Relaxed point defects in Mg2SnO4 (Imma)

Each is one defect in a periodic cell, named by the atoms that it adds and removes. Nearby atoms may have rearranged, and its site needn't be the most stable one. Unless it was free, the lattice is the bulk crystal's, which may come from another functional.

Mn in place of one Sn atom (Mg24MnO48Sn11, charge +3, atomic moments summing to 3.7 μB), loosely relaxed in r2SCAN:
84
Lattice="6.0462 0 8.5959 6.0462 0 -8.5959 3.0231 9.3244 4.2979" pbc="T T T"
O 4.716 1.422 -4.278
O 7.378 1.42 -4.27
Sn 6.049 3.058 -4.315
O 7.457 4.632 -4.334
Mg 9.076 4.697 -3.133
O 6.041 0.017 -2.462
O 6.049 2.945 -2.28
O 6.035 6.309 -2.25
Mg 4.519 1.539 -2.194
Mg 7.575 1.545 -2.189
O 9.081 3.013 -2.052
Mg 7.541 7.776 -2.112
Mg 10.597 7.782 -2.107
O 3.047 0.108 -2.036
O 9.045 0.112 -2.035
O 9.067 6.376 -2.021
O 9.074 9.304 -1.838
Mg 6.04 4.625 -1.169
O 4.444 1.542 -0.069
O 7.651 1.553 -0.069
Sn 9.069 0 -0.002
O 1.612 1.55 -0.041
O 10.478 1.56 -0.037
Sn 3.032 3.097 -0.011
Sn 9.061 3.118 -0.008
O 4.43 4.653 0.043
O 7.659 4.688 0.032
O 10.468 4.69 0.042
Sn 9.066 6.264 0.014
O 7.738 7.901 -0.031
O 10.399 7.899 -0.022
Mn 9.07 9.323 -0.001
Mg 6.067 7.805 1.139
Mg 12.074 7.798 1.149
Mg 6.047 1.543 1.154
Mg 12.093 1.584 1.161
O 3.029 3.188 2.04
O 9.061 3.201 2.035
O 3.03 6.107 2.043
O 9.064 6.1 2.037
Mg 4.535 4.66 2.147
Mg 7.555 4.666 2.143
Mg 10.581 4.661 2.148
Mg 1.515 4.655 2.152
O 6.041 3.215 2.252
O 12.098 3.221 2.257
O 6.04 6.134 2.255
O 12.102 6.121 2.26
Mg 9.089 1.522 3.144
Mg 9.07 7.737 3.134
Mg 3.022 7.777 3.143
Mg 3.002 1.516 3.155
O 7.44 4.667 4.247
Sn 6.046 0 4.297
O 4.631 1.556 4.344
O 7.459 1.559 4.339
Sn 6.042 3.103 4.295
O 10.693 4.63 4.254
O 4.642 4.668 4.252
Sn 6.037 6.226 4.306
Sn 12.101 6.201 4.303
O 7.459 7.771 4.335
O 10.686 7.761 4.331
Sn 6.046 9.322 4.296
O 4.624 7.779 4.364
O 13.508 7.769 4.364
Mg 9.063 4.656 5.439
O 6.043 0.104 6.329
O 6.047 3.005 6.34
O 6.022 9.212 6.331
O 12.116 9.208 6.328
Mg 7.556 1.533 6.446
O 6.053 6.329 6.351
Mg 7.56 7.788 6.444
Mg 10.578 7.785 6.439
Mg 4.537 1.536 6.451
O 9.062 2.992 6.54
O 9.07 6.317 6.551
O 9.072 9.216 6.562
Mg 6.052 4.666 7.452
O 10.483 7.765 8.546
O 7.674 4.655 8.644
Sn 9.075 6.215 8.595
O 7.658 7.762 8.552

Mn in place of one Sn atom (Mg24MnO48Sn11, charge +1, atomic moments summing to 2 μB), loosely relaxed in r2SCAN:
84
Lattice="6.0462 0 8.5959 6.0462 0 -8.5959 3.0231 9.3244 4.2979" pbc="T T T"
O 4.713 1.419 -4.279
O 7.379 1.419 -4.275
Sn 6.047 3.063 -4.316
O 7.46 4.63 -4.326
Mg 9.076 4.686 -3.116
O 6.044 0.021 -2.455
O 6.047 2.945 -2.285
O 6.05 6.32 -2.261
Mg 4.517 1.556 -2.19
Mg 7.576 1.561 -2.187
Mg 7.54 7.759 -2.114
Mg 10.599 7.764 -2.111
O 3.053 0.109 -2.037
O 9.039 0.115 -2.035
O 9.066 3.001 -2.041
O 9.069 6.376 -2.017
O 9.071 9.3 -1.845
Mg 6.04 4.635 -1.186
O 4.451 1.534 -0.059
O 7.647 1.546 -0.057
Sn 3.023 0.001 -0.002
Sn 9.069 0 -0.001
O 1.608 1.543 -0.038
O 10.481 1.554 -0.035
Sn 3.031 3.101 -0.004
Sn 9.062 3.124 -0.007
O 4.439 4.65 0.03
O 7.655 4.691 0.024
O 10.477 4.693 0.026
Sn 9.068 6.258 0.014
O 7.738 7.903 -0.025
O 10.402 7.902 -0.021
Mn 9.07 9.323 -0.001
Mg 6.046 1.558 1.18
Mg 12.093 1.594 1.167
Mg 6.066 7.785 1.157
Mg 12.074 7.785 1.163
O 3.018 3.2 2.031
O 9.074 3.209 2.025
O 3.023 6.096 2.029
O 9.07 6.097 2.03
Mg 1.518 4.661 2.146
Mg 4.534 4.661 2.147
Mg 7.552 4.66 2.148
Mg 10.581 4.661 2.148
O 6.046 3.227 2.266
O 12.092 3.224 2.264
O 6.051 6.122 2.264
O 12.088 6.112 2.27
Mg 3.003 1.537 3.137
Mg 9.088 1.536 3.131
Mg 9.068 7.727 3.129
Mg 3.024 7.763 3.117
Sn 6.047 0 4.296
O 4.624 1.552 4.334
O 7.468 1.553 4.33
Sn 6.045 3.109 4.295
O 10.685 4.628 4.269
O 4.631 4.669 4.264
O 7.455 4.67 4.262
Sn 6.037 6.218 4.299
Sn 12.1 6.197 4.303
O 7.46 7.779 4.333
O 10.682 7.768 4.33
O 4.621 7.787 4.354
O 13.514 7.776 4.352
Mg 9.062 4.66 5.472
O 6.046 0.111 6.328
O 6.046 2.995 6.326
O 6.043 6.338 6.337
O 6.016 9.211 6.332
O 12.124 9.206 6.33
Mg 4.543 1.562 6.445
Mg 7.551 1.558 6.442
Mg 7.564 7.763 6.449
Mg 10.573 7.759 6.446
O 9.073 2.983 6.553
O 9.069 6.325 6.564
O 9.07 9.21 6.563
Mg 6.053 4.661 7.418
O 7.661 4.651 8.628
Sn 9.072 6.211 8.595
O 7.65 7.769 8.561
O 10.49 7.77 8.557

Mn in place of one Sn atom (Mg24MnO48Sn11, charge -1, atomic moments summing to 3.9 μB), loosely relaxed in r2SCAN:
84
Lattice="6.0462 0 8.5959 6.0462 0 -8.5959 3.0231 9.3244 4.2979" pbc="T T T"
Mg 7.554 4.655 -6.443
O 4.618 1.574 -4.27
O 7.473 1.573 -4.272
Sn 6.046 3.053 -4.311
O 7.461 4.656 -4.335
Mg 9.059 4.666 -3.116
O 6.048 0.087 -2.383
O 6.047 2.987 -2.264
O 6.037 6.332 -2.266
Mg 4.545 1.515 -2.215
Mg 7.552 1.518 -2.213
Mg 10.58 1.553 -2.143
Mg 7.564 7.803 -2.088
Mg 10.571 7.806 -2.086
O 3.006 0.105 -2.029
O 9.086 0.107 -2.03
O 9.079 2.99 -2.035
O 9.069 6.334 -2.037
O 9.068 9.234 -1.918
Mg 6.057 4.655 -1.186
O 4.443 1.545 -0.054
O 7.651 1.547 -0.054
Sn 9.069 0 -0.002
O 1.605 1.549 -0.022
O 10.487 1.552 -0.022
Sn 3.031 3.102 -0.009
Sn 9.062 3.118 -0.008
O 4.441 4.661 0.03
O 7.655 4.664 0.034
O 10.475 4.664 0.034
Sn 9.069 6.268 0.011
O 7.642 7.748 -0.029
O 10.498 7.747 -0.031
Mn 9.069 9.323 -0.002
Mg 12.089 1.536 1.228
Mg 6.05 1.553 1.164
Mg 6.072 7.772 1.159
Mg 12.067 7.773 1.16
O 3.033 3.217 2.021
O 9.059 3.211 2.026
O 3.026 6.102 2.031
O 9.068 6.085 2.047
Mg 4.535 4.661 2.147
Mg 7.561 4.666 2.142
Mg 10.581 4.661 2.148
O 12.094 3.236 2.248
O 6.044 3.22 2.264
O 6.036 6.105 2.274
O 12.103 6.111 2.269
Mg 2.997 1.55 3.136
Mg 9.096 1.548 3.134
Mg 3.018 7.769 3.131
Mg 9.074 7.786 3.067
Sn 6.046 0 4.297
O 4.635 1.553 4.331
O 7.457 1.553 4.331
Sn 6.046 3.108 4.297
O 4.629 4.66 4.265
O 7.456 4.66 4.264
O 10.686 4.657 4.261
Sn 6.039 6.22 4.304
Sn 12.1 6.201 4.303
O 4.626 7.777 4.348
O 7.466 7.772 4.317
O 10.677 7.77 4.317
O 13.509 7.775 4.349
Sn 6.047 9.322 4.297
Mg 9.08 4.654 5.462
O 6.046 0.111 6.33
O 6.046 2.995 6.33
O 6.055 6.332 6.328
O 6.063 9.215 6.324
O 12.076 9.214 6.325
Mg 7.555 1.551 6.45
Mg 7.56 7.77 6.44
Mg 10.582 7.768 6.438
O 9.06 2.988 6.562
O 9.069 6.326 6.562
O 9.07 9.21 6.562
Mg 6.035 4.667 7.429
O 7.659 4.661 8.626
Sn 9.07 6.21 8.594
O 7.661 7.768 8.559
O 10.479 7.768 8.56

Mn in place of one Sn atom (Mg24MnO48Sn11, atomic moments summing to 2.9 μB), relaxed in r2SCAN:
84
Lattice="6.0462 0 8.5959 6.0462 0 -8.5959 3.0231 9.3244 4.2979" pbc="T T T"
O 4.701 1.431 -4.288
O 7.391 1.431 -4.285
Sn 6.047 3.051 -4.312
O 7.46 4.631 -4.331
Mg 9.069 4.681 -3.112
O 6.047 0.069 -2.397
O 6.048 2.959 -2.283
O 6.056 6.327 -2.26
Mg 4.544 1.501 -2.192
Mg 7.55 1.507 -2.188
Mg 7.566 7.814 -2.113
Mg 10.572 7.82 -2.109
O 3.014 0.112 -2.029
O 9.078 0.117 -2.028
O 9.06 2.994 -2.041
O 9.068 6.363 -2.018
O 9.069 9.252 -1.904
Mg 6.047 4.64 -1.189
O 4.449 1.54 -0.051
Sn 3.023 -0.001 -0.002
O 1.606 1.55 -0.028
O 7.648 1.549 -0.049
O 10.483 1.559 -0.026
Sn 3.033 3.097 -0.008
Sn 9.06 3.119 -0.008
O 4.44 4.654 0.029
O 7.655 4.689 0.029
O 10.474 4.69 0.028
Sn 9.068 6.27 0.011
O 7.726 7.891 -0.016
O 10.414 7.89 -0.013
Mn 9.069 9.323 -0.001
Mg 12.092 1.544 1.205
Mg 6.048 1.553 1.178
Mg 6.074 7.793 1.164
Mg 12.067 7.793 1.17
O 3.022 3.204 2.029
O 9.07 3.211 2.028
O 3.023 6.095 2.03
O 9.07 6.099 2.032
Mg 1.512 4.655 2.145
Mg 4.535 4.661 2.147
Mg 7.557 4.666 2.149
Mg 10.581 4.661 2.148
O 6.046 3.227 2.265
O 12.092 3.222 2.264
O 6.047 6.118 2.265
O 12.092 6.11 2.266
Mg 2.996 1.528 3.13
Mg 9.095 1.528 3.125
Mg 3.022 7.768 3.117
Mg 9.07 7.777 3.09
O 4.627 1.554 4.331
O 7.465 1.554 4.328
Sn 6.045 3.11 4.295
O 10.688 4.631 4.267
O 4.629 4.667 4.266
O 7.454 4.668 4.267
Sn 6.036 6.222 4.302
Sn 12.102 6.202 4.303
O 4.621 7.781 4.346
O 7.462 7.772 4.323
O 10.679 7.762 4.321
O 13.514 7.772 4.344
Sn 12.092 9.323 4.297
Mg 9.07 4.655 5.47
O 6.045 0.114 6.326
O 6.046 2.998 6.327
O 6.036 6.343 6.339
O 6.056 9.209 6.324
O 12.084 9.204 6.323
Mg 7.554 1.553 6.448
Mg 7.562 7.768 6.443
Mg 10.578 7.763 6.44
Mg 4.538 1.558 6.451
O 9.08 2.977 6.551
O 9.07 6.323 6.564
O 9.07 9.207 6.565
Mg 6.046 4.666 7.42
O 7.662 4.653 8.623
Sn 9.071 6.212 8.595
O 7.651 7.767 8.563
O 10.489 7.767 8.56
Sn 9.069 9.323 8.594

Mn in place of one Sn atom (Mg24MnO48Sn11, charge +2, atomic moments summing to 1.2 μB), loosely relaxed in r2SCAN:
84
Lattice="6.0462 0 8.5959 6.0462 0 -8.5959 3.0231 9.3244 4.2979" pbc="T T T"
O 4.713 1.431 -4.278
O 7.38 1.429 -4.273
Sn 6.048 3.067 -4.321
O 7.464 4.632 -4.339
Mg 9.077 4.685 -3.127
O 6.045 0.015 -2.452
O 6.044 2.952 -2.288
O 6.047 6.317 -2.259
Mg 4.518 1.558 -2.193
Mg 7.573 1.566 -2.19
O 9.068 3.003 -2.052
Mg 7.542 7.757 -2.122
Mg 10.597 7.762 -2.119
O 3.053 0.11 -2.042
O 9.038 0.114 -2.041
O 9.071 6.368 -2.024
O 9.07 9.302 -1.862
Mg 6.036 4.635 -1.184
O 4.448 1.538 -0.063
O 7.654 1.551 -0.063
Sn 3.024 0.001 -0.008
O 1.605 1.545 -0.043
O 10.471 1.558 -0.042
Sn 3.031 3.091 -0.02
Sn 9.059 3.131 -0.019
O 4.431 4.651 0.034
O 7.649 4.689 0.026
O 10.479 4.688 0.03
Sn 9.067 6.253 0.01
O 7.736 7.891 -0.039
O 10.402 7.889 -0.034
Mn 9.071 9.322 -0.008
Mg 6.072 7.796 1.142
Mg 12.068 7.791 1.148
Mg 6.049 1.549 1.161
Mg 12.087 1.593 1.155
O 3.02 3.192 2.025
O 9.07 3.2 2.023
O 3.024 6.099 2.028
O 9.065 6.096 2.033
Mg 1.514 4.655 2.146
Mg 4.534 4.658 2.143
Mg 7.555 4.662 2.138
Mg 10.58 4.66 2.142
O 6.045 3.22 2.257
O 12.095 3.223 2.251
O 6.049 6.127 2.257
O 12.092 6.118 2.262
Mg 2.998 1.524 3.14
Mg 9.091 1.527 3.138
Mg 9.07 7.726 3.131
Mg 3.02 7.77 3.123
O 7.448 4.668 4.246
O 4.628 1.552 4.329
O 7.462 1.553 4.327
Sn 6.043 3.107 4.297
O 10.683 4.631 4.253
O 4.634 4.668 4.25
Sn 6.037 6.221 4.302
Sn 12.101 6.189 4.304
O 4.625 7.782 4.347
O 7.459 7.773 4.327
O 10.687 7.759 4.325
O 13.507 7.77 4.347
Sn 12.09 9.321 4.291
Mg 9.062 4.658 5.453
O 6.04 0.111 6.324
O 6.045 2.998 6.327
O 6.043 6.334 6.339
O 6.017 9.209 6.325
O 12.12 9.205 6.325
Mg 4.541 1.559 6.441
Mg 7.551 1.553 6.439
Mg 7.563 7.767 6.442
Mg 10.574 7.761 6.439
O 9.072 2.985 6.539
O 9.07 6.32 6.553
O 9.073 9.209 6.557
Mg 6.054 4.661 7.426
O 10.489 7.767 8.55
O 7.67 4.65 8.633
Sn 9.071 6.217 8.584
O 7.649 7.766 8.553
Sn 9.068 9.319 8.589
